Relaxed structures from a DFT study of an ordered monolayer of the carboxylic acid C12H24O2 (R-COOH → RCOO* + ½ H2, R = undecyl) on bare Cu(111)

They can include metastable forms, forms that only their symmetry keeps from distorting, and reference structures, such as a clean host or a free molecule. Many lattices were held, and may come from another functional. Learned potentials proposed many of the starting structures, and made any amorphous part.

A slab (24 C, 28 Cu, 46 H and 4 O atoms), relaxed in rev-vdW-DF2 with the first 14 atoms held:
102
Lattice="-6.2938 6.5407 0 -3.7763 -2.1802 0 0 0 42" pbc="T T F"
Cu -3.776 -0.727 1
Cu -1.259 -0.727 1
Cu -5.035 1.453 1
Cu -2.518 1.453 1
Cu -8.811 3.634 1
Cu -6.294 3.634 1
Cu -3.776 3.634 1
Cu -2.518 -1.453 3.055
Cu -6.294 0.727 3.055
Cu -3.776 0.727 3.055
Cu -1.259 0.727 3.055
Cu -7.553 2.907 3.055
Cu -5.035 2.907 3.055
Cu -6.294 5.087 3.055
Cu -6.27 2.166 5.125
Cu -3.772 2.157 5.138
Cu -7.558 4.357 5.136
Cu -5.036 4.385 5.134
Cu -3.76 -2.169 5.155
Cu -5.035 -0.007 5.233
Cu -2.532 0.008 5.182
Cu -3.772 3.646 7.103
Cu -7.529 5.792 7.148
Cu -6.285 3.645 7.166
Cu -3.778 -0.776 7.289
Cu -2.539 1.433 7.297
Cu -5.058 1.478 7.279
Cu -8.773 3.595 7.323
O -4.951 2.264 9.142
O -3.721 -1.044 9.245
O -2.735 1.806 9.246
O -8.444 3.864 9.318
C -3.809 2.279 9.736
C -9.082 4.845 9.83
H -7.212 1.853 10.799
H -1.945 -0.17 10.948
C -3.724 2.996 11.066
C -2.402 -1.151 11.185
H -5.521 0.099 11.518
H -4.733 3.053 11.504
H -6.83 4.347 11.524
H -3.339 -0.907 11.717
C -2.71 2.401 12.043
C -7.761 4.58 12.074
H -3.039 1.388 12.336
H -8.223 3.611 12.338
H -5.889 2.052 13.033
H -0.67 -0.208 13.053
C -6.298 1.062 13.305
C -7.455 5.383 13.341
H -2.119 -0.86 13.815
H -3.507 3.441 13.771
H -4.414 0.147 13.86
H -5.634 4.365 13.93
C -5.385 0.394 14.335
C -6.595 4.675 14.385
H -2.05 1.605 14.638
H -7.096 3.743 14.71
H -4.655 2.2 15.276
H -9.582 4.303 15.272
C -5.135 1.249 15.576
C -6.321 5.56 15.602
H -6.107 1.533 16.026
H -7.287 5.895 16.03
H -3.308 0.256 16.187
H -4.533 4.54 16.27
C -4.275 0.56 16.636
C -5.498 4.882 16.695
H -4.768 -0.379 16.956
H -6.019 3.966 17.033
H -3.5 2.368 17.54
H -8.482 4.522 17.557
C -4.012 1.439 17.859
C -9.006 3.607 17.896
H -4.981 1.764 18.288
H -6.196 6.133 18.314
H -2.215 0.43 18.523
H -7.222 2.593 18.585
C -3.187 0.754 18.947
C -8.192 2.933 18.999
H -3.7 -0.173 19.268
H -4.938 4.195 19.332
H -6.196 0.389 19.845
H -7.418 4.756 19.872
C -2.936 1.643 20.165
C -7.938 3.837 20.204
H -3.908 1.971 20.583
H -8.909 4.175 20.618
H -1.145 0.645 20.846
H -6.152 2.84 20.898
C -2.12 0.962 21.264
C -7.125 3.166 21.311
H -2.631 0.032 21.574
H -7.64 2.241 21.633
H -5.148 0.605 22.203
H -6.367 4.996 22.228
C -1.891 1.854 22.483
C -6.894 4.073 22.519
H -2.849 2.139 22.951
H -7.852 4.37 22.979
H -5.06 -0.833 23.249
H -6.293 3.572 23.294

A slab (24 C, 28 Cu, 46 H and 4 O atoms), relaxed in rev-vdW-DF2 with the first 14 atoms held:
102
Lattice="-6.2938 6.5407 0 -3.7763 -2.1802 0 0 0 42" pbc="T T F"
Cu -3.776 -0.727 1
Cu -1.259 -0.727 1
Cu -5.035 1.453 1
Cu -2.518 1.453 1
Cu -8.811 3.634 1
Cu -6.294 3.634 1
Cu -3.776 3.634 1
Cu -2.518 -1.453 3.055
Cu -6.294 0.727 3.055
Cu -3.776 0.727 3.055
Cu -1.259 0.727 3.055
Cu -7.553 2.907 3.055
Cu -5.035 2.907 3.055
Cu -6.294 5.087 3.055
Cu -5.018 -0.002 5.104
Cu -2.513 -0.03 5.131
Cu -3.778 2.198 5.11
Cu -6.297 2.206 5.182
Cu -7.546 4.359 5.223
Cu -5.027 4.361 5.159
Cu -6.311 6.528 5.202
Cu -2.512 1.452 7.075
Cu -3.822 -0.739 7.226
Cu -4.998 1.452 7.163
Cu -8.822 3.618 7.235
Cu -3.698 3.59 7.247
Cu -1.326 -0.74 7.346
Cu -6.247 3.633 7.308
O -3.937 -0.021 9.106
O -5.623 4.568 9.095
O -1.728 -0.473 9.32
O -3.577 3.627 9.287
C -4.532 4.324 9.747
C -2.829 -0.005 9.755
H -7.806 3.866 10.798
H -2.486 1.724 10.87
C -2.829 0.695 11.097
C -8.144 2.846 11.076
H -3.869 0.777 11.453
H -6.18 2.068 11.533
H -5.365 5.148 11.53
H -0.922 -0.103 11.691
C -7.15 2.208 12.046
C -1.918 0.057 12.142
H -3.726 3.377 12.324
H -2.307 -0.944 12.41
H -6.542 4.037 13.034
H -5.114 -0.296 13.141
C -6.96 3.05 13.31
C -1.784 0.905 13.405
H -2.79 1.132 13.813
H -7.949 3.262 13.764
H -5.087 2.138 13.906
H -10.025 4.318 14.062
C -6.063 2.396 14.363
C -0.94 0.236 14.488
H -6.512 1.435 14.68
H -1.418 -0.716 14.791
H -5.346 4.223 15.277
H -3.997 -0.129 15.418
C -5.828 3.277 15.591
C -4.498 -1.07 15.72
H -6.807 3.569 16.023
H -1.704 1.412 16.136
H -4.011 2.294 16.239
H -8.998 4.465 16.391
C -4.981 2.61 16.674
C -3.677 -1.753 16.812
H -5.479 1.679 17.008
H -6.707 6.039 17.131
H -7.983 2.251 17.555
H -2.908 0.059 17.71
C -4.72 3.507 17.885
C -3.43 -0.864 18.03
H -5.689 3.837 18.31
H -4.403 -0.532 18.444
H -2.925 2.498 18.554
H -7.941 4.661 18.72
C -3.894 2.829 18.978
C -8.915 4.994 19.132
H -4.409 1.906 19.307
H -9.436 4.071 19.453
H -6.891 2.465 19.868
H -1.858 0.272 20.022
C -3.634 3.722 20.192
C -2.379 -0.651 20.345
H -4.603 4.056 20.614
H -3.354 -0.317 20.752
H -5.62 0.538 20.865
H -6.887 4.899 21.054
C -6.593 0.857 21.288
C -7.868 5.217 21.457
H -3.329 2.109 21.599
H -8.381 4.288 21.768
H -5.83 2.674 22.23
H -0.833 0.505 22.393
C -6.355 1.746 22.509
C -1.362 -0.421 22.673
H -7.311 2.035 22.978
H -2.328 -0.127 23.12
H -5.75 1.232 23.272
H -7.065 5.617 23.455

A slab (24 C, 28 Cu, 46 H and 4 O atoms), relaxed in rev-vdW-DF2 with the first 14 atoms held:
102
Lattice="-6.2938 6.5407 0 -3.7763 -2.1802 0 0 0 42" pbc="T T F"
Cu -3.776 -0.727 1
Cu -1.259 -0.727 1
Cu -5.035 1.453 1
Cu -2.518 1.453 1
Cu -8.811 3.634 1
Cu -6.294 3.634 1
Cu -3.776 3.634 1
Cu -2.518 -1.453 3.055
Cu -6.294 0.727 3.055
Cu -3.776 0.727 3.055
Cu -1.259 0.727 3.055
Cu -7.553 2.907 3.055
Cu -5.035 2.907 3.055
Cu -6.294 5.087 3.055
Cu -2.514 0.016 5.129
Cu -10.052 4.348 5.119
Cu -7.54 4.335 5.147
Cu -5.051 0.01 5.15
Cu -6.275 2.187 5.172
Cu -3.768 2.16 5.194
Cu -5.043 4.361 5.189
Cu -3.761 -0.732 7.119
Cu -1.251 -0.716 7.129
Cu -3.765 3.63 7.18
Cu -5.033 1.448 7.278
Cu -2.495 1.423 7.329
Cu -6.288 3.641 7.308
Cu -8.817 3.662 7.258
O -4.979 1.235 9.233
O -8.744 4.07 9.206
O -1.942 1.272 9.286
O -6.508 3.681 9.29
C -5.163 0.114 9.817
C -7.638 3.902 9.831
H -3.503 -0.208 11.012
C -4.569 0.02 11.205
C -7.701 3.92 11.34
H -4.545 4.016 11.41
H -4.578 1.037 11.633
H -8.653 4.385 11.639
H -1.336 0.181 11.738
H -6.87 4.537 11.726
H -6.601 2.096 11.753
C -7.611 2.504 11.935
C -1.377 1.189 12.184
H -2.443 1.412 12.363
H -3.325 -1.177 13.324
C -7.925 2.541 13.431
C -4.393 -0.962 13.511
H -4.692 2.633 13.619
H -5.169 5.131 13.568
H -4.415 0.069 13.915
H -7.245 3.261 13.93
H -3.023 2.991 14.097
C -4.061 3.376 14.147
H -7.461 5.768 14.178
C -1.141 0.26 14.581
H -2.189 0.514 14.823
C -4.508 3.477 15.605
H -5.554 3.839 15.635
H -9.337 4.318 15.615
C -0.296 0.286 15.856
H -4.978 1.379 15.862
H -7.682 2.075 16.117
H -3.977 -0.849 16.206
H -3.355 1.828 16.407
C -4.409 2.17 16.389
H -7.316 4.939 16.642
C -7.142 5.973 16.998
H -1.843 -0.183 17.294
C -4.929 2.293 17.821
H -5.994 2.598 17.795
H -9.025 3.325 17.931
H -5.305 0.18 18.114
C -6.224 5.942 18.22
H -4.393 3.114 18.337
H -3.488 -1.741 18.535
C -4.789 1.01 18.637
H -3.719 0.724 18.68
H -7.037 4.136 19.103
C -6.796 5.171 19.409
H -7.761 5.625 19.706
H -6.413 1.376 20.023
C -5.334 1.125 20.061
H -1.826 1.183 20.337
H -4.922 4.627 20.343
H -4.844 1.973 20.577
C -5.864 5.142 20.619
H -4.057 -0.383 20.932
C -5.138 -0.152 20.878
H -9.35 3.996 20.882
H -6.762 3.429 21.582
C -6.474 4.462 21.844
H -7.415 4.979 22.111
C -5.716 -0.07 22.29
H -3.03 2.279 22.261
H -4.594 3.927 22.818
H -5.268 0.762 22.858
H -1.761 1.182 22.855
C -5.54 4.443 23.054
H -5.285 5.465 23.377
H -5.999 3.924 23.91

A slab (12 C, 16 Cu, 23 H and 2 O atoms), relaxed in rev-vdW-DF2 with the first 8 atoms held:
53
Lattice="-2.5175 4.3604 0 -3.7763 -2.1802 0 0 0 42" pbc="T T F"
Cu -3.776 -0.727 1
Cu -1.259 -0.727 1
Cu -5.035 1.453 1
Cu -2.518 1.453 1
Cu -2.517 -1.454 3.055
Cu -3.776 0.727 3.055
Cu -1.259 0.727 3.055
Cu -2.517 2.907 3.055
Cu -5.009 0.021 5.117
Cu -2.474 0.006 5.138
Cu -6.273 2.171 5.155
Cu -3.773 2.202 5.178
Cu -3.732 -0.712 7.136
Cu -2.475 1.464 7.147
Cu -1.236 -0.691 7.319
Cu -4.988 1.439 7.266
O -5.117 1.194 9.227
O -1.032 -0.47 9.309
C -2.419 3.655 9.855
H -3.209 -0.652 11.241
C -2.315 3.752 11.36
H -5.089 1.225 11.647
H -1.082 1.097 11.729
H -3.061 3.074 11.815
C -3.796 -1.354 11.865
C -3.379 -1.219 13.33
H -3.14 0.931 13.277
H -4.823 2.889 13.422
C -3.613 0.168 13.928
H -0.141 0.207 13.94
H -4.697 0.392 13.926
H -1.977 0.12 15.344
C -3.067 0.312 15.349
H -2.924 2.471 15.311
H -3.509 -0.475 15.992
C -3.337 1.681 15.971
H -4.43 1.858 16.006
H -1.655 1.694 17.336
H -2.675 4.004 17.347
C -2.751 1.844 17.375
H -3.141 1.039 18.029
C -3.058 3.2 18.007
H -4.155 3.343 18.05
H -3.698 -1.003 19.366
H -5.145 1.08 19.365
C -2.469 3.38 19.407
C -0.288 0.373 20.032
H -1.386 0.492 20.073
H -2.834 2.57 20.068
C -3.477 -1.622 21.43
H -4.896 2.641 21.416
H -3.721 -0.632 21.846
H -2.608 4.158 22.127

A slab (12 C, 16 Cu, 23 H and 2 O atoms), relaxed in rev-vdW-DF2 with the first 8 atoms held:
53
Lattice="5.035 0 0 2.5175 4.3604 0 0 0 42" pbc="T T F"
Cu 2.518 1.453 1
Cu 5.035 1.453 1
Cu 3.776 3.634 1
Cu 6.294 3.634 1
Cu 1.259 0.727 3.055
Cu 3.776 0.727 3.055
Cu 2.518 2.907 3.055
Cu 5.035 2.907 3.055
Cu 3.775 2.188 5.106
Cu 6.295 2.197 5.124
Cu 5.039 4.348 5.147
Cu 2.519 4.345 5.167
Cu 2.502 1.468 7.135
Cu 5.037 1.465 7.123
Cu 3.782 3.647 7.253
Cu 6.303 3.674 7.299
O 3.991 2.901 9.11
O 6.152 3.542 9.307
C 5.095 2.992 9.758
H 3.241 1.37 11.024
H 5.751 1.409 10.97
C 5.16 2.336 11.121
C 3.807 1.995 11.737
H 5.77 2.974 11.783
H 3.216 2.921 11.865
H 4.536 0.344 12.928
H 2.009 0.308 13.016
C 3.947 1.271 13.075
C 2.606 0.921 13.718
H 4.538 1.89 13.778
H 2.022 1.85 13.875
H 5.847 3.614 14.893
C 2.744 0.181 15.048
H 3.327 3.572 14.995
C 3.922 4.191 15.694
H 0.817 0.758 15.845
H 3.34 0.796 15.75
H 4.652 2.533 16.879
H 2.138 2.475 16.992
C 4.065 3.46 17.028
C 2.727 3.114 17.679
H 4.661 4.082 17.723
H 7.168 4.04 17.808
H 3.463 1.488 18.909
H 0.949 1.413 18.985
C 2.864 2.413 19.031
C 1.521 2.064 19.671
H 3.441 3.057 19.723
H 5.957 2.987 19.778
H 2.253 0.456 20.953
C 1.662 1.385 21.032
H 0.682 1.123 21.461
H 2.179 2.042 21.751

A slab (12 C, 16 Cu, 23 H and 2 O atoms), relaxed in rev-vdW-DF2 with the first 8 atoms held:
53
Lattice="-2.5175 4.3604 0 -3.7763 -2.1802 0 0 0 42" pbc="T T F"
Cu -3.776 -0.727 1
Cu -1.259 -0.727 1
Cu -5.035 1.453 1
Cu -2.518 1.453 1
Cu -2.517 -1.454 3.055
Cu -3.776 0.727 3.055
Cu -1.259 0.727 3.055
Cu -2.517 2.907 3.055
Cu -2.511 -0.013 5.142
Cu -3.76 2.188 5.111
Cu -3.764 -2.171 5.167
Cu -4.998 0.024 5.164
Cu -2.484 1.439 7.126
Cu -5.015 1.465 7.239
Cu -3.746 3.621 7.184
Cu -3.803 -0.714 7.305
O -4.293 2.387 8.991
O -3.643 -0.754 9.357
C -2.545 -1.258 9.745
H -2.659 2.406 10.979
C -2.048 -0.953 11.14
H -1.632 0.073 11.08
H -3.935 1.415 11.688
C -3.515 2.438 11.678
H -2.923 -0.882 11.809
H -1.157 1.766 12.976
H -2.598 3.843 13.047
C -3.038 2.827 13.077
H -2.467 0.845 13.725
C -2.018 1.856 13.668
H -3.909 2.898 13.76
H -3.437 -1.021 14.97
H -4.825 1.09 14.987
C -1.516 2.269 15.051
C -4.296 -0.897 15.66
H -0.992 0.285 15.738
H -2.38 2.383 15.735
C -3.782 -0.467 17.034
H -3.304 0.528 16.952
H -4.454 2.768 16.961
C -2.794 -1.456 17.65
H -4.642 -0.332 17.719
H -5.793 1.91 17.729
H -2.964 2.179 18.924
C -2.272 -1.039 19.025
H -1.782 -0.048 18.95
C -3.809 2.316 19.624
H -3.126 -0.898 19.718
H -4.3 1.327 19.696
H -2.772 3.706 20.949
C -3.277 2.725 20.996
H -2.551 1.991 21.383
H -4.096 2.81 21.73

A slab (12 C, 20 Cu, 23 H and 2 O atoms), relaxed in rev-vdW-DF2 with the first 10 atoms held:
57
Lattice="-5.035 4.3604 0 -3.7763 -2.1802 0 0 0 42" pbc="T T F"
Cu -3.776 -0.727 1
Cu -1.259 -0.727 1
Cu -7.552 1.453 1
Cu -5.035 1.453 1
Cu -2.518 1.453 1
Cu -2.518 -1.453 3.055
Cu -6.294 0.727 3.055
Cu -3.776 0.727 3.055
Cu -1.259 0.727 3.055
Cu -5.035 2.907 3.055
Cu -2.523 -0.006 5.123
Cu -5.037 4.338 5.111
Cu -5.065 -0.008 5.187
Cu -3.785 2.139 5.175
Cu -6.286 2.151 5.156
Cu -3.766 -0.781 7.141
Cu -7.574 1.452 7.189
Cu -6.29 3.616 7.182
Cu -2.525 1.428 7.283
Cu -5.068 1.462 7.338
O -2.686 0.787 9.175
O -4.898 1.252 9.326
C -3.814 0.761 9.786
H -8.009 2.555 10.459
H -1.809 -0.648 11.102
C -3.859 0.057 11.126
C -2.822 -1.059 11.264
H -4.883 -0.327 11.259
H -3.709 0.82 11.915
H -6.956 0.791 12.004
C -7.933 2.613 12.625
H -5.862 1.995 12.682
H -0.124 -0.018 12.761
C -6.864 1.54 12.814
H -2.8 -0.99 13.428
H -2.149 1.208 13.622
C -6.942 0.857 14.179
H -4.862 0.269 14.284
H -4.163 2.571 14.301
C -5.859 -0.196 14.41
H -6.877 1.625 14.974
H -1.196 -0.531 15.206
H -3.865 -1.488 15.828
C -2.158 1.316 15.783
H -3.161 0.866 15.921
C -1.089 0.246 15.988
H -5.84 -0.095 16.574
H -5.235 2.107 16.718
C -1.13 -0.416 17.365
H -4.106 3.297 17.358
H -2.136 -0.848 17.539
C -5.105 2.853 17.524
H -0.99 0.354 18.15
C -5.139 2.154 18.881
H -4.352 1.385 18.958
H -6.109 1.658 19.05
H -4.987 2.873 19.703

A slab (12 C, 20 Cu, 23 H and 2 O atoms), relaxed in rev-vdW-DF2 with the first 10 atoms held:
57
Lattice="-5.035 4.3604 0 -3.7763 -2.1802 0 0 0 42" pbc="T T F"
Cu -3.776 -0.727 1
Cu -1.259 -0.727 1
Cu -7.552 1.453 1
Cu -5.035 1.453 1
Cu -2.518 1.453 1
Cu -2.518 -1.453 3.055
Cu -6.294 0.727 3.055
Cu -3.776 0.727 3.055
Cu -1.259 0.727 3.055
Cu -5.035 2.907 3.055
Cu -5.041 -0.003 5.148
Cu -2.502 -0.032 5.13
Cu -5.037 4.333 5.117
Cu -6.296 2.143 5.197
Cu -3.802 2.156 5.157
Cu -3.767 -0.721 7.155
Cu -1.269 -0.724 7.231
Cu -7.565 1.426 7.213
Cu -2.524 1.415 7.172
Cu -5.052 1.372 7.37
O -4.923 3.783 8.967
O -5.054 1.582 9.447
C -4.93 2.789 9.802
H -2.895 -1.345 10.92
H -0.838 0.64 11.215
C -4.752 3.148 11.263
C -3.62 -1.895 11.547
H -3.75 2.775 11.555
H -5.473 2.554 11.853
H -2.794 0.501 12.64
H -4.525 0.31 12.934
C -3.407 -1.538 13.017
C -3.528 -0.035 13.274
H -7.445 2.47 13.348
H -0.364 0.101 13.647
H -6.523 0.227 14.338
H -4.473 2.188 14.647
C -3.323 0.36 14.736
C -3.467 1.861 14.98
H -2.321 0.027 15.073
H -4.05 -0.185 15.369
H -6.52 2.156 16.019
H -8.241 1.888 16.313
C -3.262 2.278 16.436
C -7.23 1.596 16.66
H -6.024 -0.199 16.768
H -3.967 1.718 17.082
H -1.551 -0.266 17.649
H -3.264 -0.569 17.943
C -7.052 2.039 18.112
C -2.249 -0.822 18.303
H -6.034 1.774 18.46
H -7.752 1.472 18.758
C -2.087 -0.35 19.746
H -2.252 0.736 19.834
H -1.074 -0.566 20.125
H -2.806 -0.854 20.412

A slab (12 C, 20 Cu, 23 H and 2 O atoms), relaxed in rev-vdW-DF2 with the first 10 atoms held:
57
Lattice="-5.035 4.3604 0 -3.7763 -2.1802 0 0 0 42" pbc="T T F"
Cu -3.776 -0.727 1
Cu -1.259 -0.727 1
Cu -7.552 1.453 1
Cu -5.035 1.453 1
Cu -2.518 1.453 1
Cu -2.518 -1.453 3.055
Cu -6.294 0.727 3.055
Cu -3.776 0.727 3.055
Cu -1.259 0.727 3.055
Cu -5.035 2.907 3.055
Cu -0.004 0.002 5.137
Cu -6.294 2.162 5.108
Cu -3.767 2.152 5.135
Cu -5.043 -0.04 5.196
Cu -2.542 -0.006 5.166
Cu -7.552 1.44 7.172
Cu -5.054 1.463 7.184
Cu -6.281 3.594 7.15
Cu -3.776 -0.762 7.303
Cu -2.546 1.458 7.309
O -3.348 -0.813 9.255
O -2.646 1.343 9.299
C -2.879 0.217 9.853
H -5.541 3.739 10.84
H -6.7 2.425 11.119
C -2.514 0.054 11.31
C -6.386 3.422 11.48
H -2.238 1.04 11.714
H -3.399 -0.312 11.861
H -3.948 2.603 12.504
H -5.126 1.337 12.879
C -5.933 3.343 12.936
C -4.794 2.353 13.173
H -0.576 -0.011 13.273
H -6.794 3.072 13.579
H -2.344 1.547 14.224
H -3.544 0.317 14.638
C -4.316 2.338 14.625
C -3.196 1.337 14.898
H -3.971 3.355 14.904
H -5.174 2.12 15.291
H -0.754 0.523 15.912
C -2.703 1.349 16.346
H -1.963 -0.682 16.367
H -6.116 0.184 16.6
C -1.593 0.335 16.61
H -3.553 1.151 17.027
H -7.961 1.666 17.555
C -1.065 0.351 18.044
H -5.4 2.668 18.053
H -4.45 -0.82 18.279
C -5.001 3.675 18.281
H -1.9 0.176 18.749
C -4.436 3.693 19.7
H -3.634 2.947 19.825
H -7.791 2.502 19.945
H -5.218 3.472 20.444
